Relaxed structures from a DFT study of these cases:
- an O vacancy near the interface of amorphous HfO2 on amorphous InGaZn4O7
- an O vacancy with added H near the interface of amorphous HfO2 on amorphous InGaZn4O7

They can include metastable forms and reference structures, such as a clean host or a free molecule. Learned potentials proposed many of the starting structures, and made any amorphous part.

A periodic cell (Ga11HHf40In11O156Zn44, charge +3), relaxed in r2SCAN:
263
Lattice="11 0 0 0 11 0 0 0 26.5684" pbc="T T T"
O 4.415 8.627 0.042
O 2.962 6.476 0.606
O 10.946 7.145 0.565
In 1.476 2.584 0.824
O 6.769 9.001 0.901
O 9.706 9.52 0.916
Zn 0.101 10.854 1.029
Zn 7.31 7.138 1.112
O 1.887 10.033 1.186
O 6.157 5.57 1.3
Zn 2.86 8.406 1.316
O 5.176 0.014 1.488
Zn 5.86 1.844 1.453
O 1.295 4.532 1.469
In 7.968 10.552 1.58
Zn 4.382 5.978 1.929
O 10.826 1.624 1.999
Zn 3.309 0.097 2.055
Zn 10.135 7.932 2.199
O 7.751 1.486 2.281
O 2.595 1.876 2.453
Zn 5.524 9.207 2.47
O 5.324 3.299 2.588
O 8.845 4.154 2.68
Zn 6.875 4.391 2.702
Ga 9.257 2.393 2.752
O 8.382 7.271 2.797
O 4.229 7.842 2.754
Zn 1.428 5.201 3.238
O 3.407 5.479 3.623
O 7.021 9.988 3.586
Zn 0.941 1.855 3.684
O 0.054 6.499 3.682
In 3.675 3.234 3.755
O 10.237 9.165 3.936
O 3.948 10.557 3.921
In 8.986 5.713 4.136
Zn 5.726 0.24 4.383
O 1.664 3.533 4.447
Ga 3.684 7.166 4.443
Zn 8.148 8.658 4.41
O 9.899 1.88 4.491
O 7.02 4.892 4.64
O 2.169 8.332 4.57
Zn 10.082 10.946 4.675
Ga 0.377 7.937 4.795
O 1.244 0.314 5.047
O 4.967 2.058 5.042
Ga 2.704 10.044 5.112
Zn 6.294 3.372 5.474
O 8.198 7.206 5.692
O 4.997 7.409 5.691
Zn 0.92 4.631 5.94
O 9.938 4.93 5.887
Zn 9.468 3.035 6.083
Zn 6.456 6.151 6.102
O 8.88 10.468 6.123
O 5.958 10.855 6.398
O 2.17 5.971 6.486
Ga 1.152 1.338 6.605
O 0.016 7.918 6.593
Zn 4.632 1.316 6.793
O 7.68 2.433 6.766
Zn 5.309 8.996 6.755
O 3.287 9.573 6.825
Ga 7.63 0.519 6.936
O 5.295 4.497 6.918
O 0.343 2.924 6.951
In 9.382 6.542 7.335
Zn 10.109 9.542 7.317
O 2.81 1.185 7.408
Zn 3.637 5.247 7.472
O 0.253 0.141 7.718
Zn 1.823 7.507 7.651
O 7.549 5.538 8.058
In 6.548 3.649 8.437
O 6.293 8.322 8.39
Ga 2.574 10.439 8.365
O 5.165 2.025 8.58
Zn 0.573 3.851 8.719
O 10.639 5.556 8.74
O 9.354 8.381 8.745
O 7.663 0.257 8.753
O 3.496 6.835 8.88
O 1.536 8.979 8.918
O 2.528 4.072 9.029
Zn 3.276 2.303 9.231
Ga 0.196 0.888 9.409
Zn 4.557 8.345 9.433
O 4.153 10.244 9.524
Zn 5.738 0.499 9.594
In 6.638 6.468 9.694
O 2.004 0.768 9.823
O 10.56 2.532 9.787
In 7.671 9.326 9.795
O 5.303 4.857 10.16
In 10.9 8.883 10.252
Zn 8.269 1.332 10.407
O 7.315 3.066 10.442
O 10.091 10.831 10.379
In 3.256 5.5 10.469
Ga 10.232 5.874 10.472
O 8.379 6.092 10.913
O 5.926 8.079 10.933
O 0.481 7.073 11.1
O 6.881 10.971 11.099
O 4.059 1.912 11.26
Zn 5.537 3.291 11.409
In 3.234 10.862 11.365
O 8.904 8.833 11.496
Zn 8.393 4.218 11.608
Zn 10.721 2.549 11.746
O 10.403 4.483 11.701
O 1.551 9.739 11.927
O 2.291 4.61 12.173
O 3.702 6.908 12.167
Zn 1.986 7.888 12.178
Zn 9.395 10.568 12.233
O 9.063 1.524 12.33
Zn 2.613 2.711 12.258
Zn 8.316 7.352 12.554
Ga 5.109 8.059 12.677
O 4.581 9.994 12.784
O 1.018 1.706 12.888
Zn 6.429 10.779 12.934
Zn 0.495 5.394 13.092
O 5.141 4.024 13.255
O 6.561 7.084 13.436
O 8.168 4.059 13.539
Zn 3.553 5.298 13.54
Zn 1.034 10.746 13.662
O 1.383 7.058 13.808
O 6.572 1.57 13.925
Ga 8.336 2.251 13.901
Zn 6.54 5.157 13.919
O 9.572 6.551 13.854
O 10.211 9.863 13.876
O 3.075 2.533 14.22
O 7.178 9.629 14.315
Zn 10.723 8.005 14.376
O 10.944 4.118 14.6
O 4.535 8.152 14.67
Hf 4.935 2.443 14.805
Zn 4.162 10.145 14.846
O 2.238 9.702 14.858
Hf 1.191 2.555 14.954
O 9.312 1.438 15.24
Hf 9.293 5.141 15.323
O 3.1 5.667 15.399
Hf 2.573 7.653 15.434
Hf 8.862 10.251 15.358
H 6.944 0.819 15.48
O 0.914 0.759 15.559
O 7.292 5.869 15.61
Hf 6.565 7.836 15.553
O 4.736 0.697 15.933
O 5.105 3.827 16.124
O 8.507 8.306 16.089
O 8.154 3.672 16.192
O 0.669 7.941 16.168
O 7.341 0.55 16.342
O 1.92 3.252 16.701
O 10.242 9.949 16.713
Hf 1.331 10.236 16.891
O 9.817 5.963 17.05
O 5.409 6.619 17.003
O 5.851 9.159 16.974
O 2.96 8.816 17.128
Hf 3.36 4.676 17.207
Hf 8.748 2.071 17.33
Hf 6.647 4.787 17.422
Hf 10.159 7.936 17.54
Hf 5.762 0.113 17.712
O 1.998 0.685 18.043
O 10.239 3.475 18.036
Hf 4.487 7.95 18.195
O 10.245 0.999 18.263
O 2.952 6.326 18.272
O 7.288 2.994 18.385
Hf 0.937 2.285 18.487
O 4.907 4.362 18.525
O 7.599 0.44 18.747
O 7.731 5.907 18.727
O 0.456 9.295 18.673
O 8.778 8.691 18.887
O 4.719 9.917 18.985
O 2.329 3.875 19.104
O 5.091 1.529 19.162
Hf 9.601 5.122 19.185
O 0.175 6.7 19.165
Hf 9.39 10.611 19.571
O 5.641 7.457 19.821
Hf 4.194 3.294 20.105
Hf 1.788 5.693 20.106
Hf 7.238 2.082 20.345
Hf 7.686 7.706 20.284
O 8.679 3.704 20.416
O 0.676 2.027 20.473
Hf 1.153 8.902 20.474
Hf 4.389 0.035 20.594
O 2.737 7.579 20.627
O 2.432 10.412 20.644
O 10.987 4.666 20.718
O 9.008 1.19 20.76
O 9 6.423 20.937
O 10.879 10.414 21.045
O 5.902 3.48 21.091
O 3.393 1.739 21.21
O 3.494 4.948 21.201
O 8.359 9.564 21.227
O 6.239 0.535 21.345
Hf 10.066 2.787 21.561
Hf 4.716 7.427 21.683
Hf 1.61 0.834 21.913
O 4.751 9.496 21.885
O 10.987 7.991 22.028
O 6.745 8.011 22.14
O 1.391 5.925 22.315
Hf 10.18 5.948 22.521
O 7.82 2.561 22.619
O 5.742 5.919 22.595
Hf 6.666 10.059 22.675
O 10.817 1.183 22.937
O 1.654 3.129 22.85
Hf 9.974 9.895 22.892
Hf 6.528 4.111 22.987
O 1.52 9.743 23.032
Hf 2.855 4.582 23.14
O 10.286 3.986 23.201
O 3.592 7.395 23.36
O 8.265 5.515 23.453
Hf 1.556 7.703 23.47
O 8.332 10.919 23.517
O 4.595 3.506 23.6
O 2.383 0.965 23.832
O 8.897 8.278 23.752
Hf 7.134 7.126 24.102
O 5.745 0.644 24.187
Hf 0.493 2.475 24.516
O 10.951 6.752 24.482
O 6.136 8.949 24.463
Hf 7.749 1.517 24.627
O 2.428 5.716 24.786
O 10.749 9.763 24.824
Hf 4.08 1.904 24.854
Zn 9.125 4.165 24.916
O 7.174 3.587 24.955
O 9.53 2.128 25.109
Hf 1.851 10.436 25.111
O 5.626 6.121 25.211
O 2.114 8.398 25.298
Hf 3.927 7.145 25.431
O 2.39 2.993 25.508
O 10.976 4.14 25.738
Hf 9.854 8.144 25.674
O 3.703 0.066 25.774
O 8.181 7.066 25.915
Hf 5.59 10.207 26.03
O 0.816 0.963 26.055
O 7.319 0.387 26.272
Zn 5.921 4.419 26.264
O 5.1 2.636 26.383
Hf 1.088 5.688 26.387

A periodic cell (Ga11HHf40In11O156Zn44, charge +1), relaxed in r2SCAN:
263
Lattice="11 0 0 0 11 0 0 0 26.5684" pbc="T T T"
O 4.388 8.616 0.119
O 10.941 7.117 0.551
O 2.948 6.469 0.655
In 1.472 2.515 0.852
O 6.766 8.97 0.912
O 9.707 9.494 0.887
Zn 7.33 7.11 1.111
Zn 0.135 10.793 1.056
O 6.169 5.548 1.312
Zn 5.887 1.801 1.438
Zn 2.858 8.368 1.434
O 1.869 9.977 1.399
O 1.278 4.476 1.478
O 5.171 10.981 1.52
In 7.978 10.514 1.587
O 10.85 1.572 2.03
Zn 4.416 6.003 1.965
Zn 3.321 0.057 2.135
Zn 10.153 7.919 2.179
O 7.784 1.443 2.313
O 2.618 1.852 2.48
Zn 5.53 9.141 2.5
O 5.385 3.251 2.586
O 8.894 4.122 2.672
Zn 6.92 4.366 2.691
Ga 9.288 2.357 2.776
O 8.411 7.248 2.785
O 4.229 7.8 2.858
Zn 1.455 5.17 3.228
O 3.437 5.419 3.608
O 0.099 6.505 3.65
O 7.039 9.95 3.582
Zn 0.973 1.833 3.72
In 3.721 3.211 3.742
O 10.246 9.17 3.912
O 3.978 10.572 3.996
In 9.042 5.699 4.12
Zn 5.778 0.234 4.372
O 1.707 3.517 4.448
Zn 8.194 8.664 4.433
O 9.94 1.871 4.518
O 7.089 4.87 4.622
Ga 3.617 7.053 4.579
O 2.179 8.346 4.557
Zn 10.118 10.934 4.719
Ga 0.392 7.951 4.766
O 5.02 2.051 5.029
O 1.254 0.291 5.092
Ga 2.724 10.026 5.155
Zn 6.355 3.354 5.461
O 8.272 7.188 5.671
O 5.042 7.374 5.697
Zn 1.039 4.672 5.93
O 10.044 4.95 5.865
Zn 9.548 3.06 6.104
Zn 6.524 6.138 6.08
O 8.899 10.396 6.128
O 2.361 6.08 6.274
O 6.004 10.844 6.384
Ga 1.165 1.338 6.646
O 0.085 7.93 6.574
O 7.756 2.41 6.745
Zn 5.365 8.982 6.713
Zn 4.661 1.293 6.76
Ga 7.683 0.494 6.946
O 0.439 2.979 6.94
O 5.349 4.496 6.874
O 3.282 9.485 6.868
In 9.474 6.56 7.322
O 2.842 1.128 7.395
Zn 10.195 9.554 7.376
Zn 3.705 5.288 7.457
Zn 1.976 7.642 7.545
O 0.121 0.272 7.734
O 7.647 5.489 7.951
O 6.361 8.33 8.308
In 6.59 3.624 8.396
Ga 2.646 10.441 8.447
O 5.218 2.009 8.505
Zn 0.621 3.86 8.735
O 10.696 5.563 8.742
O 7.694 0.258 8.77
O 3.496 6.886 8.833
O 9.405 8.373 8.762
O 2.591 4.134 8.881
O 1.469 9.053 8.855
Zn 3.298 2.34 9.175
Zn 4.647 8.348 9.388
Ga 0.236 0.911 9.47
O 4.205 10.239 9.547
Zn 5.754 0.506 9.57
In 6.757 6.418 9.568
O 2.049 0.751 9.827
In 7.704 9.322 9.787
O 10.682 2.579 9.86
O 5.335 4.881 10.018
In 10.947 8.923 10.324
O 7.355 3.12 10.409
In 3.278 5.496 10.418
O 10.112 10.859 10.42
Zn 8.223 1.35 10.466
Ga 10.288 5.886 10.479
O 6.077 7.95 10.796
O 8.431 6.089 10.88
O 4.016 2.114 11.044
O 0.533 7.096 11.116
O 6.838 10.985 11.121
Zn 5.552 3.357 11.331
O 8.907 8.862 11.504
In 3.361 10.971 11.485
Zn 8.416 4.235 11.676
O 10.419 4.525 11.74
Zn 10.688 2.579 11.841
O 1.613 9.796 11.925
O 2.267 4.619 12.087
O 3.734 6.795 12.121
Zn 2.127 7.961 12.171
Zn 9.314 10.629 12.24
O 8.996 1.588 12.348
Zn 2.666 2.722 12.288
Zn 8.315 7.351 12.523
Ga 5.203 7.871 12.469
O 4.586 9.567 12.479
O 1.062 1.769 12.949
Zn 6.176 10.795 12.93
Zn 0.562 5.478 13.058
O 5.189 3.998 13.174
O 4.38 0.844 13.387
O 6.558 7.071 13.433
O 8.187 4.099 13.596
Zn 3.505 5.163 13.578
Zn 1.043 10.822 13.649
O 9.578 6.647 13.842
O 1.426 7.152 13.78
O 10.217 9.944 13.846
Ga 7.932 2.196 13.904
Zn 6.516 5.12 13.982
O 3.007 3.036 14.304
Zn 10.759 8.092 14.316
O 7.097 9.739 14.318
O 10.976 4.268 14.63
Zn 4.138 10.26 14.645
Hf 4.864 2.354 14.703
O 4.52 8.258 14.81
O 2.23 9.797 14.885
Hf 1.159 2.684 14.983
O 9.22 1.52 15.224
Hf 9.284 5.231 15.295
Hf 8.829 10.337 15.302
O 3.093 5.751 15.412
Hf 2.6 7.737 15.429
O 0.909 0.865 15.59
O 7.267 5.941 15.621
Hf 6.495 7.891 15.562
H 6.943 0.858 15.671
O 5.107 3.865 16.047
O 4.843 0.813 16.059
O 0.644 8.044 16.139
O 8.477 8.387 16.056
O 8.203 3.813 16.279
O 7.399 0.523 16.474
O 10.197 10.048 16.68
O 1.897 3.304 16.769
Hf 1.294 10.291 16.865
O 5.367 6.598 17.033
O 9.822 6.044 17.065
O 5.87 9.136 17.073
Hf 3.394 4.682 17.151
O 2.892 8.811 17.196
Hf 8.79 2.147 17.257
Hf 6.614 4.77 17.391
Hf 10.094 8.028 17.463
Hf 5.757 0.096 17.777
O 10.274 3.534 18.03
O 1.966 0.705 18.067
Hf 4.447 7.944 18.216
O 10.188 1.058 18.308
O 7.24 2.88 18.328
O 2.958 6.276 18.317
Hf 0.93 2.312 18.515
O 4.894 4.297 18.518
O 7.705 5.869 18.737
O 0.344 9.377 18.653
O 7.513 0.311 18.898
O 8.745 8.672 18.897
O 4.659 9.903 19.025
O 5.077 1.507 19.242
O 2.313 3.84 19.19
Hf 9.592 5.154 19.174
O 0.225 6.79 19.251
Hf 9.364 10.607 19.557
O 5.62 7.439 19.841
Hf 4.176 3.272 20.111
Hf 1.806 5.69 20.101
Hf 7.204 2.022 20.307
Hf 7.658 7.695 20.289
O 8.658 3.659 20.35
Hf 1.08 8.829 20.404
O 0.631 2.022 20.509
Hf 4.341 0.001 20.631
O 2.728 7.586 20.629
O 2.381 10.357 20.612
O 10.947 4.68 20.733
O 8.969 1.141 20.805
O 8.974 6.41 20.94
O 5.899 3.439 21.105
O 10.863 10.377 21.052
O 3.333 1.71 21.215
O 3.546 5 21.203
O 8.351 9.528 21.264
O 6.191 0.515 21.407
Hf 9.996 2.762 21.564
Hf 4.689 7.391 21.688
Hf 1.563 0.772 21.876
O 4.701 9.461 21.93
O 10.956 7.99 22.04
O 6.708 7.994 22.156
O 1.391 5.935 22.317
Hf 10.195 5.913 22.49
O 7.856 2.557 22.645
O 5.739 5.894 22.638
Hf 6.617 10.04 22.711
O 10.811 1.17 22.948
O 1.702 3.217 22.935
Hf 9.907 9.875 22.864
Hf 6.532 4.079 22.981
O 1.567 9.736 23.026
O 10.285 3.958 23.2
Hf 2.914 4.653 23.15
O 8.263 5.494 23.449
O 3.561 7.301 23.37
Hf 1.533 7.711 23.462
O 8.293 10.9 23.547
O 4.605 3.487 23.624
O 2.354 0.985 23.808
O 8.842 8.27 23.771
Hf 7.103 7.089 24.103
O 5.724 0.612 24.221
Hf 0.512 2.474 24.506
O 10.946 6.736 24.468
O 6.077 8.908 24.501
Hf 7.745 1.507 24.654
O 10.75 9.706 24.775
Hf 4.057 1.889 24.86
Zn 9.121 4.151 24.903
O 2.436 5.679 24.85
O 7.166 3.574 24.967
Hf 1.829 10.431 25.043
O 9.528 2.108 25.116
O 5.591 6.116 25.249
O 2.127 8.406 25.287
Hf 3.897 7.153 25.474
O 2.383 2.932 25.577
O 10.966 4.122 25.735
Hf 9.841 8.109 25.651
O 3.666 0.035 25.772
O 8.177 7.014 25.912
O 0.802 0.902 26.061
Hf 5.558 10.186 26.061
O 7.288 0.385 26.308
Zn 5.899 4.403 26.268
O 5.098 2.608 26.386
Hf 1.083 5.644 26.413

A periodic cell (Ga11HHf40In11O156Zn44, charge +3), relaxed in r2SCAN:
263
Lattice="11 0 0 0 11 0 0 0 26.5684" pbc="T T T"
O 4.378 8.577 0.157
O 10.937 7.081 0.562
O 2.939 6.435 0.673
In 1.458 2.483 0.845
O 6.746 8.908 0.939
O 9.702 9.451 0.867
Zn 0.138 10.745 1.039
Zn 7.308 7.053 1.096
O 6.15 5.489 1.335
Zn 5.916 1.737 1.426
Zn 2.818 8.318 1.438
O 1.305 4.436 1.468
O 1.834 9.917 1.484
O 5.181 10.932 1.509
In 7.973 10.439 1.604
O 10.846 1.513 2.016
Zn 4.405 5.971 1.986
Zn 3.327 0.014 2.069
Zn 10.157 7.892 2.169
O 7.771 1.358 2.359
O 2.608 1.785 2.451
Zn 5.484 9.104 2.524
O 5.414 3.126 2.65
O 8.904 4.037 2.616
Zn 6.925 4.266 2.655
Ga 9.288 2.271 2.769
O 8.419 7.182 2.764
O 4.176 7.753 2.885
Zn 1.472 5.127 3.201
O 3.443 5.35 3.625
O 0.123 6.468 3.628
O 7.046 9.876 3.59
Zn 0.964 1.728 3.701
In 3.701 3.126 3.72
O 10.223 9.128 3.902
O 4.039 10.524 3.912
In 9.052 5.612 4.04
Zn 5.83 0.229 4.338
O 1.682 3.433 4.387
Zn 8.194 8.566 4.397
O 9.928 1.768 4.519
O 7.113 4.72 4.595
Ga 3.541 7.004 4.585
Ga 0.388 7.923 4.738
O 2.173 8.352 4.679
Zn 10.079 10.848 4.791
O 4.95 1.971 5.091
Ga 2.772 10.053 5.088
O 1.282 0.276 5.157
Zn 6.297 3.258 5.452
O 8.162 7.079 5.631
O 4.961 7.313 5.711
Zn 1.019 4.597 5.814
O 10.015 4.878 5.794
Zn 6.445 6.079 5.87
Zn 9.545 2.986 6.065
O 2.329 5.978 6.214
O 8.996 10.212 6.276
O 6.162 10.77 6.343
O 10.973 7.798 6.505
Zn 5.472 8.943 6.581
Zn 4.584 0.998 6.724
Ga 1.11 1.343 6.689
O 7.832 2.261 6.77
O 3.608 9.91 6.755
O 0.413 3.004 6.918
O 5.508 4.553 6.926
Ga 7.792 0.363 7.017
In 9.418 6.443 7.211
Zn 3.769 5.276 7.335
Zn 10.41 9.434 7.492
O 2.749 1.23 7.558
Zn 1.599 7.167 7.712
O 10.928 0.391 7.763
O 7.916 5.259 8.193
O 6.372 8.131 8.208
In 6.772 3.45 8.324
Ga 2.678 10.436 8.347
O 5.283 1.926 8.379
O 1.435 9.025 8.472
Zn 0.711 4.08 8.577
O 0.056 5.908 8.622
O 2.682 4.151 8.737
O 3.411 6.776 8.784
O 7.63 0.031 8.892
O 9.505 8.104 8.854
Zn 3.439 2.425 9.027
Zn 4.573 8.233 9.185
Zn 5.73 0.334 9.366
Ga 0.113 1.089 9.461
In 6.656 6.225 9.528
O 4.17 10.119 9.508
In 7.777 9.019 9.561
O 10.929 2.818 9.82
O 1.781 0.322 9.881
O 5.418 4.609 10.169
Ga 10.213 6.602 10.178
O 7.599 2.966 10.276
In 3.427 5.347 10.356
In 0.67 9.52 10.372
O 10.041 10.933 10.47
Zn 8.102 1.129 10.72
O 5.787 7.748 10.666
O 8.372 6.367 10.809
O 3.825 2.014 10.889
Zn 5.733 2.712 11.18
Zn 8.627 4.354 11.218
O 0.287 7.71 11.197
O 6.125 0.638 11.277
O 10.483 5.085 11.383
Zn 0.534 3.484 11.497
In 3.719 10.904 11.51
O 8.043 9.194 11.62
O 2.312 4.339 11.869
O 3.543 6.699 12.08
O 1.889 9.853 12.146
Zn 1.999 7.92 12.306
Zn 9.49 10.363 12.26
Zn 2.786 2.487 12.424
Ga 5.086 7.682 12.374
Zn 8.139 7.439 12.53
O 8.462 0.974 12.705
O 4.792 9.476 12.701
Zn 6.66 10.323 12.664
O 0.161 2.39 13.044
H 4.764 4.062 13.018
O 8.374 3.909 13.119
O 5.46 3.417 13.226
Zn 10.841 5.683 13.163
O 3.681 0.856 13.426
O 6.383 6.825 13.358
Zn 2.651 5.361 13.527
Ga 9.283 2.366 13.571
Zn 6.874 4.878 13.818
O 1.361 6.928 13.787
O 9.41 6.832 13.878
O 10.26 9.889 13.906
Zn 1.188 10.681 13.853
O 2.686 3.136 14.284
O 7.208 9.408 14.311
Zn 10.859 8.113 14.446
Zn 4.051 10.033 14.626
Hf 4.412 2.237 14.841
O 10.789 4.601 14.834
Hf 0.784 2.778 15.085
O 4.433 8.117 15.105
O 2.109 9.457 15.064
O 9.794 1.998 15.334
O 3.085 5.617 15.345
O 1.292 0.859 15.42
Hf 8.782 10.037 15.448
O 7.222 5.815 15.487
Hf 6.438 7.751 15.483
Hf 9.302 5.669 15.71
Hf 2.497 7.52 15.84
O 4.808 0.627 15.932
O 4.933 3.695 16.086
O 0.48 7.373 16.175
O 8.582 8.117 16.154
O 7.738 0.525 16.345
O 8.341 3.988 16.367
O 10.477 9.813 16.524
O 1.67 3.398 16.803
O 6.055 9.197 16.979
Hf 1.423 10.47 16.994
Hf 3.282 4.653 17.123
O 5.619 6.652 17.09
Hf 8.819 2.173 17.213
Hf 6.563 4.772 17.408
O 2.824 9.005 17.4
Hf 5.985 0.151 17.613
O 9.723 6.085 17.601
O 3.041 6.56 17.719
Hf 10.315 8.04 17.723
O 2.052 0.951 18.107
Hf 4.604 8.106 18.098
O 10.266 1.014 18.177
O 7.239 2.896 18.296
O 10.164 3.509 18.271
O 4.8 4.393 18.498
Hf 0.877 2.447 18.628
O 0.357 9.578 18.749
O 7.588 0.35 18.888
O 7.476 5.774 18.894
O 8.773 8.727 18.904
O 4.833 10.027 18.894
O 5.147 1.578 19.192
O 2.254 4.044 19.187
Hf 9.317 5.058 19.384
O 0.494 7.079 19.379
Hf 9.439 10.653 19.574
O 5.566 7.558 19.814
Hf 4.182 3.32 20.102
Hf 7.162 1.992 20.277
Hf 7.62 7.785 20.297
Hf 1.674 5.689 20.363
Hf 4.362 0.05 20.516
Hf 1.141 8.841 20.473
O 0.577 2.08 20.585
O 8.497 3.644 20.551
O 2.421 10.406 20.571
O 2.736 7.523 20.749
O 8.972 1.169 20.792
O 10.834 4.776 20.819
O 8.938 6.499 20.962
O 3.314 1.753 21.128
O 5.87 3.419 21.125
O 10.882 10.385 21.122
O 3.507 4.966 21.275
O 8.346 9.553 21.263
O 6.166 0.545 21.404
Hf 9.93 2.738 21.702
Hf 4.669 7.395 21.692
O 4.691 9.487 21.85
Hf 1.581 0.796 21.881
O 10.994 7.96 22.079
O 6.69 8.019 22.167
O 1.369 5.863 22.428
O 5.746 5.877 22.629
Hf 10.09 5.989 22.629
O 7.857 2.485 22.744
Hf 6.53 10.071 22.732
O 1.677 3.154 22.93
Hf 9.868 9.807 22.859
O 10.806 1.17 22.981
Hf 6.54 4.045 22.997
O 1.654 9.682 22.999
Hf 2.917 4.561 23.216
O 10.261 3.978 23.286
O 3.6 7.323 23.411
O 8.212 5.443 23.453
Hf 1.569 7.681 23.493
O 8.268 10.802 23.606
O 4.624 3.439 23.655
O 8.916 8.086 23.696
O 2.401 0.946 23.786
Hf 7.067 7.064 24.084
O 5.719 0.559 24.227
Hf 0.507 2.445 24.54
O 10.973 6.682 24.53
O 6.063 8.87 24.513
Hf 7.757 1.456 24.693
O 10.76 9.639 24.737
Hf 4.068 1.837 24.886
O 2.462 5.654 24.871
O 7.178 3.539 25.013
Zn 9.113 4.083 24.992
Hf 1.841 10.393 25.004
O 9.535 2.044 25.169
O 5.596 6.072 25.257
O 2.125 8.38 25.32
Hf 3.913 7.12 25.5
O 2.39 2.907 25.555
Hf 9.846 8.063 25.664
O 10.97 4.065 25.793
O 3.656 10.988 25.793
O 8.161 7.007 25.898
O 0.825 0.854 26.048
Hf 5.553 10.132 26.091
O 7.272 0.342 26.343
Zn 5.892 4.361 26.278
O 5.095 2.567 26.411
Hf 1.089 5.618 26.416
